Relaxed structures: Fm-3m Pt(100) on Fm-3m Rh(100)

1 cell of Pt(100) on 1 of Rh(100), with [01-1] along [011]; the film is strained by −3.6% and −3.6% in the plane and +5.0% along its normal. The learned potential PET-MAD placed the film on the substrate, for up to three pairs of terminations. DFT then relaxed up to 6 Å on each side of the interface, with the rest of the substrate held and the rest of the film rigid, and the same atoms of each slab alone.

The interface (Pt6Rh7), relaxed in r2SCAN+rVV10:
13
Lattice="2.6831 0 0 0 2.6831 0 0 0 38.4" pbc="T T F"
Rh 0.005 2.68 7.466
Rh 1.343 1.339 9.274
Rh 0.001 0 11.168
Rh 1.342 1.342 13.062
Rh 0 2.682 14.964
Rh 1.341 1.34 16.862
Rh 2.683 2.681 18.746
Pt 1.341 1.337 20.72
Pt 0 2.675 22.819
Pt 1.342 1.33 24.897
Pt 0 2.67 26.977
Pt 1.34 1.327 29.038
Pt 2.681 2.671 31.054

The strained slab of Fm-3m Pt(100) alone (Pt6), relaxed in r2SCAN+rVV10:
6
Lattice="2.6831 0 0 0 2.6831 0 0 0 24" pbc="T T F"
Pt 1.343 1.319 6.86
Pt 0.003 2.661 8.896
Pt 1.347 1.318 10.959
Pt 0.008 2.656 13.025
Pt 1.348 1.314 15.086
Pt 0.006 2.658 17.101
